Relaxed structures: Al0.8125Ga0.1875As/In0.5625Ga0.4375P on GaAs(001)

Each layer is strained to the substrate's lattice, and an alloy is one quasirandom cell.

A superlattice of the two layers (Al19As24Ga16In13P24), relaxed in r2SCAN:
96
Lattice="7.9917 0 0 0 7.9917 0 0 0 34.1966" pbc="T T T"
Ga 4.011 4.01 0.716
Al 7.976 4.011 0.691
Al 4.011 7.975 0.714
Al 7.975 7.975 0.671
As 1.988 3.994 2.106
As 6.002 4.01 2.14
As 1.987 7.991 2.092
As 6.003 7.974 2.127
Al 1.994 1.996 3.523
Al 5.996 1.996 3.534
Al 1.994 5.992 3.521
Ga 5.995 5.991 3.561
As 3.992 1.991 4.946
As 0.002 1.996 4.952
As 0.012 5.994 4.964
As 3.983 5.999 4.958
Al 0.001 0.002 6.376
Al 3.994 0.002 6.38
Al 0.001 3.992 6.371
Ga 3.993 3.994 6.373
As 1.992 3.994 7.798
As 5.998 3.995 7.795
As 1.997 7.991 7.797
As 5.994 7.991 7.794
Al 1.995 1.996 9.215
Al 5.995 1.997 9.214
Al 1.996 5.993 9.216
Al 5.996 5.993 9.216
As 0 1.99 10.64
As 3.995 1.993 10.622
As 0 6 10.644
As 3.995 5.996 10.628
Al 3.993 0.001 12.048
Al 0.004 3.993 12.049
Ga 3.995 3.992 12.043
Al 0.003 0.001 12.081
As 2.022 0.004 13.494
As 5.972 0.013 13.479
As 2 3.991 13.471
As 5.993 3.981 13.458
Al 2.025 2.008 14.915
Al 5.967 2.007 14.914
Al 2.024 5.983 14.895
Ga 5.969 5.982 14.867
As 7.979 6.008 16.225
As 7.991 1.977 16.261
As 4.013 5.914 16.331
As 3.997 2.085 16.371
Ga 4.019 4.02 17.873
In 7.972 4.01 17.852
In 4.017 7.977 17.916
In 7.966 7.97 17.914
P 2.09 4.082 19.243
P 5.906 3.995 19.321
P 1.995 7.897 19.419
P 5.991 0.008 19.497
Ga 5.975 2.059 20.738
Ga 2.013 5.93 20.714
Ga 5.977 5.941 20.716
In 2.012 2.052 20.759
P 3.998 5.896 22.044
P 7.987 5.884 22.021
P 7.874 2.108 22.144
P 4.111 2.1 22.17
Ga 4.033 4.039 23.51
Ga 7.952 4.037 23.504
In 4.033 7.955 23.519
In 7.947 7.954 23.52
P 1.998 4.006 24.768
P 5.992 4.107 24.891
P 2.006 0.009 24.983
P 5.978 7.886 25.104
In 2.024 2.074 26.415
In 5.976 2.062 26.42
In 2.021 5.935 26.412
Ga 5.981 5.933 26.412
P 7.886 5.961 27.785
P 0.005 2.014 27.91
P 4.111 5.873 27.874
P 4 2.124 28.001
In 7.947 7.943 29.349
In 4.035 7.955 29.339
Ga 4.043 4.04 29.386
In 7.959 4.031 29.394
P 2.104 4.115 30.753
P 2 7.869 30.817
P 5.901 4.003 30.88
P 5.985 7.991 30.943
In 2.016 2.012 32.172
Ga 5.968 2.015 32.223
Ga 2.023 5.974 32.21
Ga 5.973 5.98 32.229
P 0.005 5.977 33.531
P 4.08 1.996 33.644
P 7.901 2.01 33.601
P 3.995 5.994 33.577
